Relaxed structures from a DFT study of these cases:
- bis(tert-butylimido)bis(dimethylamido)molybdenum adsorbed on a full inhibitor layer of ethanol (bound by EtOH + OH* → C2H5O* + H2O; 5.4 per nm²) on amorphous Al2O3 with 7.2 OH per nm²
- the reaction [C2H5O]* + Mo(NtBu)2(NMe2)2 → NMe2* + [C2H5O]Mo(NtBu)2(NMe2) (Mo(NtBu)2(NMe2)2 = bis(tert-butylimido)bis(dimethylamido)molybdenum) at a full inhibitor layer of ethanol (bound by EtOH + OH* → C2H5O* + H2O; 5.4 per nm²) on amorphous Al2O3 with 7.2 OH per nm²
- the reaction O-H* + Mo(NtBu)2(NMe2)2 → O-Mo(NtBu)2(NMe2)* + HNMe2 (Mo(NtBu)2(NMe2)2 = bis(tert-butylimido)bis(dimethylamido)molybdenum) at a full inhibitor layer of ethanol (bound by EtOH + OH* → C2H5O* + H2O; 5.4 per nm²) on amorphous Al2O3 with 7.2 OH per nm²
- bis(tert-butylimido)bis(dimethylamido)molybdenum adsorbed on a full inhibitor layer of ethanol (bound by EtOH + OH* → C2H5O* + H2O; 5.4 per nm²), less one molecule per cell, on amorphous Al2O3 with 7.2 OH per nm²
- the reaction [C2H5O]* + Mo(NtBu)2(NMe2)2 → NMe2* + [C2H5O]Mo(NtBu)2(NMe2) (Mo(NtBu)2(NMe2)2 = bis(tert-butylimido)bis(dimethylamido)molybdenum) at a full inhibitor layer of ethanol (bound by EtOH + OH* → C2H5O* + H2O; 5.4 per nm²), less one molecule per cell, on amorphous Al2O3 with 7.2 OH per nm²
- the reaction O-H* + Mo(NtBu)2(NMe2)2 → O-Mo(NtBu)2(NMe2)* + HNMe2 (Mo(NtBu)2(NMe2)2 = bis(tert-butylimido)bis(dimethylamido)molybdenum) at a full inhibitor layer of ethanol (bound by EtOH + OH* → C2H5O* + H2O; 5.4 per nm²), less one molecule per cell, on amorphous Al2O3 with 7.2 OH per nm²

They can include metastable forms and reference structures, such as a clean host or a free molecule. Learned potentials proposed many of the starting structures, and made any amorphous part.

A slab (Al36C22H64MoN4O61), relaxed in r2SCAN+rVV10 with the first 52 atoms held:
188
Lattice="10.3634 0 0 -0.0736 10.699 0 0 0 32.5" pbc="T T F"
H 0.559 4.656 6
H 9.607 0.713 6.199
H 5.632 10.403 6.731
O 0.467 5.129 6.829
O 9.748 10.666 6.761
H 9.216 6.821 7.071
O 5.081 10.394 7.52
H 5.85 3.325 7.611
H 1.074 0.032 7.696
O 8.667 6.339 7.703
O 9.895 2.857 7.856
O 7.309 9.059 7.923
O 7.394 1.112 8.008
O 5.21 2.731 8.013
O 2.407 3.369 8.13
Al 9.449 4.684 8.081
Al 1.776 5.05 8.104
O 2.843 6.349 8.106
Al 8.641 10.293 8.097
O 1.708 0.529 8.281
Al 1.059 2.227 8.485
Al 5.694 1.061 8.626
O 7.882 4.029 8.639
O 9.609 8.793 8.656
Al 8.473 2.212 8.85
Al 5.698 9.097 8.78
Al 8.071 7.672 8.858
O 3.776 9.044 9.201
Al 3.864 3.176 9.336
O 0.419 4.942 9.326
O 9.387 0.712 9.424
Al 3.141 7.388 9.432
O 4.031 1.361 9.509
O 6.329 7.542 9.528
Al 2.936 10.63 9.5
O 5.972 10.427 9.972
Al 6.879 4.149 10.114
O 0.801 2.328 10.245
O 5.134 4.168 10.174
Al 10.305 8.272 10.16
O 1.593 7.613 10.329
O 9.011 7.104 10.36
O 7.605 2.534 10.503
O 2.728 4.054 10.619
Al 0.226 0.58 10.739
O 4.096 6.629 10.674
Al 0.954 4.024 10.781
O 1.936 10.629 10.955
O 7.274 5.504 11.122
Al 5.875 6.843 11.183
O 9.971 9.604 11.252
Al 4.009 4.947 11.604
Al 5.877 10.122 11.639
Al 8.896 5.926 11.704
O 10.079 4.567 11.959
Al 8.008 1.817 12.094
Al 2.004 7.271 12.083
O 9.722 1.299 12.205
O 6.365 8.455 12.191
O 4.382 10.564 12.495
O 6.873 0.549 12.591
O 2.488 5.637 12.593
O 5.229 5.979 12.624
O 0.299 7.435 12.675
Al 2.552 10.414 12.682
O 4.51 3.585 12.757
Al 10.122 9.146 12.902
O 2.752 8.542 13.058
O 7.601 3.119 13.174
O 2.295 1.474 13.298
O 8.638 5.94 13.514
O 0.906 10.258 13.524
Al 0.378 1.251 13.723
Al 3.528 2.556 13.759
Al 6.013 3.36 13.795
Al 9.711 4.359 13.848
Al 7.083 8.518 13.863
O 8.831 8.618 13.94
Al 5.388 0.242 14.029
O 0.135 2.884 14.348
Al 2.269 5.399 14.327
Al 5.131 6.172 14.327
Al 9.962 7.054 14.449
O 5.067 1.92 14.479
O 0.575 5.528 14.587
O 6.498 7.163 14.801
O 6.635 9.984 14.796
O 2.877 3.806 14.888
O 6.025 4.739 14.922
O 3.492 6.601 14.893
Al 2.848 8.376 14.931
O 3.911 10.003 14.896
O 9.477 0.81 14.998
Al 7.644 5.651 15.106
O 0.987 8.075 15.168
O 8.621 4.186 15.367
Al 9.228 2.525 15.741
Al 8.047 10.657 15.681
O 8.859 6.791 15.936
H 3.923 10.071 15.869
H 0.779 8.467 16.025
H 2.553 2.187 16.145
C 2.511 3.28 16.214
O 7.582 1.592 16.266
H 8.542 7.649 16.295
H 1.475 3.539 16.414
O 3.03 8.673 16.683
H 4.912 1.077 16.842
O 8.47 9.42 16.828
H 4.497 3.594 16.961
C 3.468 3.804 17.248
H 0.099 9.856 17.236
O 10.017 2.624 17.298
H 6.452 2.95 17.294
C 6.809 1.923 17.42
H 3.357 4.883 17.375
H 0.135 5.291 17.43
H 5.544 5.888 17.37
C 5.655 0.969 17.633
H 1.745 7.29 17.551
C 9.552 9.495 17.743
H 5.931 10.632 17.662
C 2.676 7.848 17.761
H 7.237 5.811 17.923
H 3.452 7.088 17.939
H 5.421 8.268 17.889
H 9.756 8.478 18.11
H 3.265 3.328 18.21
H 8.592 3.868 18.164
H 7.469 1.906 18.292
C 9.629 3.525 18.307
C 6.184 5.743 18.253
C 0.149 4.76 18.385
H 7.11 8.241 18.417
H 9.306 0.759 18.556
H 5.166 1.18 18.586
H 1.179 4.498 18.637
H 6.012 4.74 18.641
C 6.077 8.079 18.752
H 1.756 9.458 18.86
C 9.253 10.423 18.905
C 2.495 8.671 19.022
H 10.14 5.442 19.157
H 9.651 3 19.275
N 5.889 6.733 19.259
H 3.437 9.144 19.306
H 8.291 10.163 19.351
H 5.845 8.82 19.521
H 10.023 10.343 19.676
H 2.165 8.041 19.85
H 6.633 2.522 20.146
H 9.158 7.998 20.725
H 5.139 2.239 21.058
C 6.221 2.358 21.142
H 8.495 3.905 21.139
Mo 5.716 6.446 21.2
H 3.107 5.076 21.38
H 1.956 6.423 21.357
H 6.647 1.436 21.546
N 5.963 4.727 21.467
H 7.801 9.952 21.6
H 9.402 6.568 21.741
C 9.285 7.653 21.754
C 2.826 6.002 21.882
N 3.936 6.934 21.895
C 6.56 3.549 22.044
N 6.886 7.484 21.995
H 2.79 8.699 22.043
C 8.079 3.716 22.131
H 10.194 8.1 22.164
H 8.545 2.816 22.54
C 8.062 8.046 22.596
C 3.599 8.17 22.567
H 4.465 8.829 22.612
C 7.912 9.573 22.616
H 8.325 4.562 22.773
H 2.502 5.757 22.905
H 8.789 10.042 23.07
H 7.029 9.858 23.192
H 4.882 3.241 23.38
C 5.968 3.338 23.441
H 3.253 7.979 23.595
H 6.377 2.432 23.896
H 8.307 6.436 24.027
C 8.214 7.522 24.028
H 6.202 4.19 24.081
H 9.101 7.949 24.501
H 7.338 7.79 24.623

A slab (Al36C22H64MoN4O61), relaxed in r2SCAN+rVV10 with the first 52 atoms held:
188
Lattice="10.3634 0 0 -0.0736 10.699 0 0 0 32.5" pbc="T T F"
H 0.559 4.656 6
H 9.607 0.713 6.199
H 5.632 10.403 6.731
O 0.467 5.129 6.829
O 9.748 10.666 6.761
H 9.216 6.821 7.071
O 5.081 10.394 7.52
H 5.85 3.325 7.611
H 1.074 0.032 7.696
O 8.667 6.339 7.703
O 9.895 2.857 7.856
O 7.309 9.059 7.923
O 7.394 1.112 8.008
O 5.21 2.731 8.013
O 2.407 3.369 8.13
Al 9.449 4.684 8.081
Al 1.776 5.05 8.104
O 2.843 6.349 8.106
Al 8.641 10.293 8.097
O 1.708 0.529 8.281
Al 1.059 2.227 8.485
Al 5.694 1.061 8.626
O 7.882 4.029 8.639
O 9.609 8.793 8.656
Al 8.473 2.212 8.85
Al 5.698 9.097 8.78
Al 8.071 7.672 8.858
O 3.776 9.044 9.201
Al 3.864 3.176 9.336
O 0.419 4.942 9.326
O 9.387 0.712 9.424
Al 3.141 7.388 9.432
O 4.031 1.361 9.509
O 6.329 7.542 9.528
Al 2.936 10.63 9.5
O 5.972 10.427 9.972
Al 6.879 4.149 10.114
O 0.801 2.328 10.245
O 5.134 4.168 10.174
Al 10.305 8.272 10.16
O 1.593 7.613 10.329
O 9.011 7.104 10.36
O 7.605 2.534 10.503
O 2.728 4.054 10.619
Al 0.226 0.58 10.739
O 4.096 6.629 10.674
Al 0.954 4.024 10.781
O 1.936 10.629 10.955
O 7.274 5.504 11.122
Al 5.875 6.843 11.183
O 9.971 9.604 11.252
Al 4.009 4.947 11.604
Al 5.876 10.121 11.635
Al 8.899 5.926 11.707
O 10.086 4.57 11.965
Al 8.005 1.82 12.096
Al 1.999 7.27 12.084
O 9.721 1.305 12.195
O 6.364 8.453 12.187
O 4.38 10.565 12.481
O 6.867 0.552 12.589
O 2.494 5.64 12.603
O 5.23 5.976 12.623
O 0.287 7.428 12.667
Al 2.553 10.419 12.684
O 4.494 3.584 12.764
Al 10.122 9.144 12.903
O 2.737 8.546 13.055
O 7.591 3.118 13.178
O 2.292 1.482 13.309
O 8.644 5.93 13.522
O 0.903 10.263 13.523
Al 0.37 1.251 13.714
Al 3.517 2.566 13.785
Al 6.002 3.363 13.791
Al 9.731 4.366 13.859
Al 7.081 8.518 13.857
O 8.829 8.62 13.946
Al 5.384 0.248 14.013
O 0.144 2.883 14.347
Al 2.284 5.417 14.341
Al 5.131 6.185 14.324
O 5.062 1.922 14.487
Al 9.956 7.054 14.45
O 0.589 5.541 14.594
O 6.51 7.158 14.79
O 6.618 9.977 14.785
O 9.428 0.802 14.941
O 2.921 3.841 14.935
O 6.018 4.742 14.92
O 3.494 6.644 14.895
Al 2.82 8.404 14.935
O 3.899 10.015 14.867
Al 7.648 5.644 15.111
O 0.958 8.098 15.163
O 8.635 4.18 15.383
Al 9.217 2.502 15.715
Al 8.021 10.656 15.675
H 3.855 10.115 15.838
O 8.869 6.785 15.937
H 0.682 8.646 15.907
O 7.57 1.598 16.252
C 2.692 3.418 16.328
H 8.577 7.634 16.331
H 1.66 3.073 16.408
H 3.368 2.575 16.501
O 2.958 8.796 16.676
H 5.019 0.828 16.892
O 8.423 9.445 16.863
H 6.262 2.955 17.048
H 2.317 5.388 17.143
O 10.067 2.397 17.229
H 4.024 4.897 17.185
H 5.021 7.311 17.216
C 6.752 2.021 17.34
C 2.997 4.542 17.286
H 6.291 5.166 17.339
H 6.597 8.041 17.557
C 5.72 0.982 17.713
H 1.387 7.913 17.706
C 2.413 8.291 17.86
H 10.127 10.095 17.851
H 6.185 0.024 17.963
H 0.29 4.228 17.999
H 7.795 5.869 17.999
C 5.692 7.63 18.024
C 9.1 9.771 18.073
H 7.401 2.233 18.199
H 2.997 7.429 18.221
C 10.144 3.295 18.295
H 2.857 4.188 18.309
C 6.79 5.505 18.261
H 5.149 1.317 18.581
H 9.141 3.607 18.634
H 9.603 7.727 18.57
H 5.19 8.427 18.57
H 1.851 10.246 18.588
H 8.615 10.633 18.555
H 6.907 4.631 18.9
N 6.005 6.53 18.914
C 2.401 9.366 18.933
C 9.11 8.592 19.023
H 1.506 2.313 19.128
H 3.422 9.674 19.17
H 8.097 8.293 19.304
C 0.517 2.647 19.454
H 10.336 1.767 19.804
H 9.655 8.851 19.935
H 1.934 9.002 19.852
H 0.638 3.338 20.292
H 9.241 5.388 20.362
H 1.932 5.621 20.422
H 5.21 10.559 20.425
H 3.271 3.466 20.543
H 6.902 10.045 20.53
Mo 5.557 6.418 20.821
H 8.032 3.216 20.9
N 3.908 5.389 21.144
H 2.66 7.071 21.142
C 6.033 10.362 21.112
C 2.593 5.987 21.224
H 4.874 3.535 21.302
C 3.868 3.954 21.327
C 9.276 5.61 21.43
N 5.318 8.076 21.374
H 6.354 0.592 21.634
N 6.869 5.519 21.553
H 9.281 6.694 21.556
H 10.203 5.205 21.841
C 8.068 3.472 21.962
C 8.067 4.997 22.146
C 5.631 9.273 22.113
H 2.112 5.741 22.182
H 3.555 9.895 22.177
H 3.407 3.691 22.291
H 8.972 3.032 22.39
H 7.199 3.034 22.456
H 7.663 8.677 22.545
C 4.375 9.715 22.875
C 6.778 9.011 23.09
H 4.569 10.636 23.429
C 8.107 5.339 23.638
H 4.068 8.94 23.579
H 7.028 9.918 23.646
H 8.135 6.42 23.779
H 6.497 8.23 23.798
H 7.219 4.948 24.138
H 8.992 4.902 24.106

A slab (Al36C10H34O61), relaxed in r2SCAN+rVV10 with the first 52 atoms held:
141
Lattice="10.3634 0 0 -0.0736 10.699 0 0 0 27.5" pbc="T T F"
H 0.559 4.656 6
H 9.607 0.713 6.199
H 5.632 10.403 6.731
O 0.467 5.129 6.829
O 9.748 10.666 6.761
H 9.216 6.821 7.071
O 5.081 10.394 7.52
H 5.85 3.325 7.611
H 1.074 0.032 7.696
O 8.667 6.339 7.703
O 9.895 2.857 7.856
O 7.309 9.059 7.923
O 7.394 1.112 8.008
O 5.21 2.731 8.013
O 2.407 3.369 8.13
Al 9.449 4.684 8.081
Al 1.776 5.05 8.104
O 2.843 6.349 8.106
Al 8.641 10.293 8.097
O 1.708 0.529 8.281
Al 1.059 2.227 8.485
Al 5.694 1.061 8.626
O 7.882 4.029 8.639
O 9.609 8.793 8.656
Al 8.473 2.212 8.85
Al 5.698 9.097 8.78
Al 8.071 7.672 8.858
O 3.776 9.044 9.201
Al 3.864 3.176 9.336
O 0.419 4.942 9.326
O 9.387 0.712 9.424
Al 3.141 7.388 9.432
O 4.031 1.361 9.509
O 6.329 7.542 9.528
Al 2.936 10.63 9.5
O 5.972 10.427 9.972
Al 6.879 4.149 10.114
O 0.801 2.328 10.245
O 5.134 4.168 10.174
Al 10.305 8.272 10.16
O 1.593 7.613 10.329
O 9.011 7.104 10.36
O 7.605 2.534 10.503
O 2.728 4.054 10.619
Al 0.226 0.58 10.739
O 4.096 6.629 10.674
Al 0.954 4.024 10.781
O 1.936 10.629 10.955
O 7.274 5.504 11.122
Al 5.875 6.843 11.183
O 9.971 9.604 11.252
Al 4.009 4.947 11.604
Al 5.877 10.12 11.636
Al 8.896 5.927 11.703
O 10.084 4.572 11.961
Al 8.004 1.818 12.094
Al 2.003 7.27 12.085
O 9.718 1.298 12.202
O 6.366 8.454 12.191
O 4.381 10.569 12.481
O 6.87 0.548 12.589
O 2.492 5.638 12.601
O 5.23 5.978 12.625
O 0.3 7.437 12.681
Al 2.553 10.419 12.683
O 4.504 3.586 12.758
Al 10.119 9.147 12.904
O 2.75 8.545 13.054
O 7.587 3.119 13.169
O 2.291 1.479 13.297
O 8.644 5.944 13.512
O 0.905 10.259 13.526
Al 0.372 1.247 13.721
Al 3.523 2.559 13.763
Al 6.004 3.367 13.797
Al 9.727 4.366 13.848
Al 7.083 8.526 13.865
O 8.831 8.62 13.948
Al 5.386 0.253 14.014
O 0.139 2.882 14.34
Al 2.277 5.406 14.338
Al 5.129 6.183 14.327
O 5.065 1.926 14.483
Al 9.961 7.059 14.46
O 0.582 5.535 14.594
O 6.501 7.166 14.797
O 6.623 9.99 14.793
O 2.901 3.816 14.908
O 6.02 4.746 14.929
O 3.492 6.622 14.898
Al 2.841 8.395 14.924
O 3.896 10.03 14.868
O 9.451 0.805 14.981
Al 7.648 5.65 15.089
O 0.983 8.08 15.181
O 8.625 4.185 15.352
Al 9.217 2.518 15.719
Al 8.022 10.667 15.694
H 3.892 10.101 15.842
O 8.852 6.782 15.941
H 0.77 8.524 16.011
O 7.583 1.614 16.271
H 3.127 2.327 16.322
C 2.639 3.305 16.264
H 8.542 7.632 16.32
H 1.565 3.157 16.372
O 3.018 8.747 16.668
O 8.411 9.439 16.865
H 5.033 0.929 16.983
H 6.37 3.008 17.148
H 4.277 4.403 17.134
O 10.013 2.578 17.271
C 3.209 4.243 17.293
H 2.701 5.208 17.268
C 6.826 2.046 17.403
H 0.014 9.765 17.469
H 0.307 4.511 17.631
H 1.812 7.426 17.715
C 5.766 1.037 17.785
C 2.778 7.957 17.796
H 3.551 7.179 17.887
C 9.366 9.655 17.897
H 6.207 0.058 17.991
C 10.029 3.731 18.074
H 9.029 4.189 18.138
H 7.521 2.208 18.235
H 3.057 3.82 18.288
H 9.579 7.562 18.396
H 9.166 10.605 18.41
H 5.236 1.367 18.681
C 9.336 8.507 18.886
C 2.778 8.812 19.049
H 2.038 9.61 18.963
H 3.758 9.272 19.19
H 8.342 8.417 19.327
H 1.142 2.929 19.425
C 0.155 3.394 19.469
H 10.058 8.672 19.688
H 2.545 8.213 19.932
H 9.842 2.685 19.951
H 0.218 4.292 20.089

A slab (Al36C22H64MoN4O61), relaxed in r2SCAN+rVV10 with the first 52 atoms held:
188
Lattice="10.3634 0 0 -0.0736 10.699 0 0 0 32.5" pbc="T T F"
H 0.559 4.656 6
H 9.607 0.713 6.199
H 5.632 10.403 6.731
O 0.467 5.129 6.829
O 9.748 10.666 6.761
H 9.216 6.821 7.071
O 5.081 10.394 7.52
H 5.85 3.325 7.611
H 1.074 0.032 7.696
O 8.667 6.339 7.703
O 9.895 2.857 7.856
O 7.309 9.059 7.923
O 7.394 1.112 8.008
O 5.21 2.731 8.013
O 2.407 3.369 8.13
Al 9.449 4.684 8.081
Al 1.776 5.05 8.104
O 2.843 6.349 8.106
Al 8.641 10.293 8.097
O 1.708 0.529 8.281
Al 1.059 2.227 8.485
Al 5.694 1.061 8.626
O 7.882 4.029 8.639
O 9.609 8.793 8.656
Al 8.473 2.212 8.85
Al 5.698 9.097 8.78
Al 8.071 7.672 8.858
O 3.776 9.044 9.201
Al 3.864 3.176 9.336
O 0.419 4.942 9.326
O 9.387 0.712 9.424
Al 3.141 7.388 9.432
O 4.031 1.361 9.509
O 6.329 7.542 9.528
Al 2.936 10.63 9.5
O 5.972 10.427 9.972
Al 6.879 4.149 10.114
O 0.801 2.328 10.245
O 5.134 4.168 10.174
Al 10.305 8.272 10.16
O 1.593 7.613 10.329
O 9.011 7.104 10.36
O 7.605 2.534 10.503
O 2.728 4.054 10.619
Al 0.226 0.58 10.739
O 4.096 6.629 10.674
Al 0.954 4.024 10.781
O 1.936 10.629 10.955
O 7.274 5.504 11.122
Al 5.875 6.843 11.183
O 9.971 9.604 11.252
Al 4.009 4.947 11.604
Al 5.9 10.098 11.643
Al 8.897 5.9 11.669
O 10.057 4.535 11.929
Al 8.02 1.833 12.099
Al 2.073 7.292 12.056
O 9.723 1.288 12.211
O 6.391 8.431 12.248
O 4.392 10.567 12.482
O 6.868 0.571 12.584
O 2.501 5.656 12.614
O 5.235 5.973 12.633
O 0.37 7.496 12.59
O 4.508 3.557 12.731
Al 2.556 10.438 12.666
Al 10.12 9.184 12.913
O 2.767 8.577 13.045
O 7.627 3.154 13.191
O 2.29 1.483 13.333
O 8.706 5.998 13.449
O 0.916 10.272 13.544
Al 0.352 1.266 13.754
Al 3.536 2.557 13.779
Al 6 3.344 13.768
Al 9.535 4.372 13.856
Al 5.464 0.214 13.989
Al 7.137 8.398 13.955
O 8.897 8.525 13.994
Al 10.039 7.001 14.176
O 0.027 2.907 14.345
Al 5.142 6.161 14.337
Al 2.246 5.417 14.35
O 5.081 1.881 14.457
O 0.531 5.49 14.592
O 6.712 9.948 14.774
O 2.89 3.829 14.896
O 3.497 6.64 14.908
O 6.569 7.033 14.92
Al 2.823 8.389 14.904
O 4.12 9.816 14.883
O 9.447 0.791 14.999
O 5.821 4.63 14.977
O 0.962 7.966 15.091
O 8.545 4.235 15.433
Al 8.027 10.681 15.747
Al 9.216 2.531 15.763
Al 7.253 5.383 15.797
H 4.291 9.831 15.835
H 0.86 8.075 16.047
O 7.593 1.654 16.286
H 3.084 2.35 16.331
C 2.665 3.361 16.277
H 1.591 3.294 16.451
O 2.725 8.742 16.671
H 2.993 0.115 16.848
H 5.083 0.757 16.802
H 6.113 2.986 16.797
H 1.277 10.23 16.758
O 8.33 9.539 16.991
H 4.42 4.346 17.053
H 9.343 6.889 17.119
O 10.183 2.558 17.202
C 2.266 9.984 17.169
C 6.649 2.15 17.25
C 3.353 4.265 17.266
H 2.906 5.264 17.265
H 9.865 5.23 17.449
O 7.114 5.729 17.44
H 6.352 8.127 17.583
H 4.608 8.534 17.647
C 5.668 1.08 17.664
H 9.891 10.698 17.727
H 5.042 6.201 17.896
C 9.826 6.238 17.873
H 10.067 8.95 17.912
H 0.498 6.593 17.983
C 9.341 9.773 17.951
H 6.176 0.215 18.096
H 7.187 2.543 18.115
C 5.462 8.156 18.213
H 3.229 3.851 18.267
H 4.967 1.477 18.402
C 9.811 2.747 18.543
H 9.034 3.517 18.647
N 5.166 6.795 18.711
C 2.216 9.986 18.684
H 1.847 0.218 19.047
H 9.391 1.815 18.95
H 1.038 4.11 19.034
H 3.091 7.121 18.967
N 9.14 6.319 19.149
H 5.658 8.8 19.066
H 1.612 9.154 19.051
H 3.218 9.891 19.108
H 1.439 2.406 19.311
C 8.762 9.853 19.344
C 0.643 3.153 19.382
Mo 7.157 6.003 19.413
H 8.019 10.653 19.393
C 3.952 6.753 19.534
H 8.289 8.907 19.612
H 3.774 5.73 19.866
N 6.883 4.359 20.02
H 9.541 10.077 20.078
H 6.294 1.717 20.212
H 0.563 6.001 20.237
C 10.037 6.649 20.235
H 0.034 7.691 20.179
H 0.362 3.264 20.432
H 4.09 7.382 20.41
H 8.01 1.969 20.574
N 6.968 7.044 20.842
H 6.685 9.775 20.88
C 6.996 2.105 20.95
H 4.592 3.376 20.981
H 5.069 9.098 21.146
C 6.729 3.584 21.238
H 9.539 6.521 21.192
C 6.059 9.234 21.585
C 5.289 3.739 21.741
H 6.887 1.517 21.865
H 8.755 3.88 21.928
H 5.066 4.785 21.942
C 6.69 7.89 21.98
H 8.716 8.683 22.036
C 7.739 4.055 22.29
H 7.627 5.121 22.475
H 4.782 6.968 22.49
H 5.937 9.853 22.477
H 5.131 3.161 22.655
C 8.018 8.176 22.701
C 5.736 7.197 22.967
H 8.476 7.249 23.048
H 7.604 3.508 23.226
H 6.16 6.27 23.349
H 7.833 8.813 23.569
H 5.54 7.858 23.814

A slab (Al36C20H57MoN3O61), relaxed in r2SCAN+rVV10 with the first 52 atoms held:
178
Lattice="10.3634 0 0 -0.0736 10.699 0 0 0 32.5" pbc="T T F"
H 0.559 4.656 6
H 9.607 0.713 6.199
H 5.632 10.403 6.731
O 0.467 5.129 6.829
O 9.748 10.666 6.761
H 9.216 6.821 7.071
O 5.081 10.394 7.52
H 5.85 3.325 7.611
H 1.074 0.032 7.696
O 8.667 6.339 7.703
O 9.895 2.857 7.856
O 7.309 9.059 7.923
O 7.394 1.112 8.008
O 5.21 2.731 8.013
O 2.407 3.369 8.13
Al 9.449 4.684 8.081
Al 1.776 5.05 8.104
O 2.843 6.349 8.106
Al 8.641 10.293 8.097
O 1.708 0.529 8.281
Al 1.059 2.227 8.485
Al 5.694 1.061 8.626
O 7.882 4.029 8.639
O 9.609 8.793 8.656
Al 8.473 2.212 8.85
Al 5.698 9.097 8.78
Al 8.071 7.672 8.858
O 3.776 9.044 9.201
Al 3.864 3.176 9.336
O 0.419 4.942 9.326
O 9.387 0.712 9.424
Al 3.141 7.388 9.432
O 4.031 1.361 9.509
O 6.329 7.542 9.528
Al 2.936 10.63 9.5
O 5.972 10.427 9.972
Al 6.879 4.149 10.114
O 0.801 2.328 10.245
O 5.134 4.168 10.174
Al 10.305 8.272 10.16
O 1.593 7.613 10.329
O 9.011 7.104 10.36
O 7.605 2.534 10.503
O 2.728 4.054 10.619
Al 0.226 0.58 10.739
O 4.096 6.629 10.674
Al 0.954 4.024 10.781
O 1.936 10.629 10.955
O 7.274 5.504 11.122
Al 5.875 6.843 11.183
O 9.971 9.604 11.252
Al 4.009 4.947 11.604
Al 5.904 10.097 11.647
Al 8.895 5.9 11.665
O 10.056 4.536 11.929
Al 8.016 1.837 12.098
Al 2.083 7.298 12.058
O 9.718 1.283 12.217
O 6.393 8.423 12.25
O 4.386 10.554 12.483
O 6.858 0.587 12.573
O 2.49 5.651 12.601
O 5.243 5.962 12.63
O 0.383 7.515 12.598
O 4.493 3.555 12.734
Al 2.551 10.432 12.676
Al 10.112 9.195 12.91
O 2.778 8.573 13.061
O 7.618 3.156 13.191
O 2.278 1.489 13.334
O 8.718 6.014 13.441
O 0.912 10.272 13.544
Al 0.352 1.264 13.759
Al 3.518 2.565 13.79
Al 5.988 3.331 13.764
Al 9.543 4.387 13.849
Al 5.419 0.217 13.994
Al 7.133 8.387 13.965
O 8.896 8.533 13.997
Al 10.054 7.017 14.172
O 0.01 2.908 14.338
Al 2.251 5.418 14.342
Al 5.143 6.141 14.334
O 5.064 1.886 14.46
O 0.535 5.505 14.595
O 6.667 9.947 14.732
O 2.889 3.839 14.911
O 3.508 6.626 14.867
O 6.585 7 14.927
Al 2.852 8.367 14.928
O 4.011 9.912 14.918
O 9.47 0.777 15.035
O 5.81 4.61 14.984
O 0.974 7.985 15.123
O 8.551 4.257 15.422
Al 8.003 10.665 15.71
Al 9.208 2.542 15.756
Al 7.24 5.371 15.773
H 4.162 9.947 15.874
H 0.902 7.995 16.087
O 7.587 1.645 16.251
C 2.727 3.444 16.327
H 3.351 2.555 16.463
H 1.679 3.182 16.48
O 2.88 8.522 16.716
H 5.02 0.869 16.818
H 6.19 3 16.931
O 8.14 9.412 16.859
H 1.56 10.129 16.883
H 4.215 4.824 17.1
O 10.129 2.716 17.214
H 2.551 5.44 17.164
C 6.704 2.104 17.29
C 3.172 4.544 17.258
C 2.377 9.624 17.433
O 7.138 5.627 17.459
H 10.045 9.67 17.601
H 3.154 10.397 17.578
C 5.692 1.046 17.659
H 9.368 8.039 17.755
C 9.122 9.114 17.809
H 6.173 0.106 17.942
H 9.824 0.952 18.248
H 7.302 2.398 18.155
H 3.068 4.188 18.284
C 10.117 1.998 18.413
H 5.082 1.389 18.498
H 1.872 1.544 18.458
H 9.886 4.762 18.567
H 1.192 8.357 18.714
C 1.89 9.193 18.803
C 1.117 2.027 19.083
H 9.376 2.43 19.102
H 3.774 6.842 19.181
C 8.628 9.429 19.206
H 8.273 10.46 19.248
H 1.428 3.058 19.261
Mo 7.33 5.597 19.346
H 0.71 5.873 19.261
H 1.386 10.011 19.319
H 2.731 8.864 19.405
H 5.126 8.964 19.413
C 10.163 5.296 19.483
H 7.804 8.765 19.465
N 9.106 6.181 19.934
H 9.419 9.309 19.947
H 1.088 1.511 20.047
N 7.139 3.973 20.033
H 6.811 1.262 20.11
N 6.257 6.691 20.173
H 0.05 4.547 20.251
C 3.854 6.658 20.254
H 4.77 2.784 20.434
H 3.88 5.581 20.421
C 5.154 8.807 20.493
H 2.97 7.064 20.749
C 5.127 7.307 20.814
H 8.354 1.703 20.856
H 6.067 9.261 20.882
C 7.271 1.723 20.984
H 0.003 7.448 21.033
H 4.3 9.312 20.951
C 6.775 3.159 21.175
C 9.452 6.854 21.165
C 5.253 3.144 21.346
H 8.647 7.516 21.475
H 4.886 4.148 21.553
H 7.017 1.117 21.857
H 9.645 6.132 21.974
H 4.965 2.491 22.173
H 8.524 3.737 22.311
C 5.204 7.109 22.332
C 7.438 3.75 22.427
H 7.122 4.785 22.569
H 5.153 6.051 22.589
H 6.141 7.513 22.72
H 4.375 7.624 22.822
H 7.175 3.172 23.316
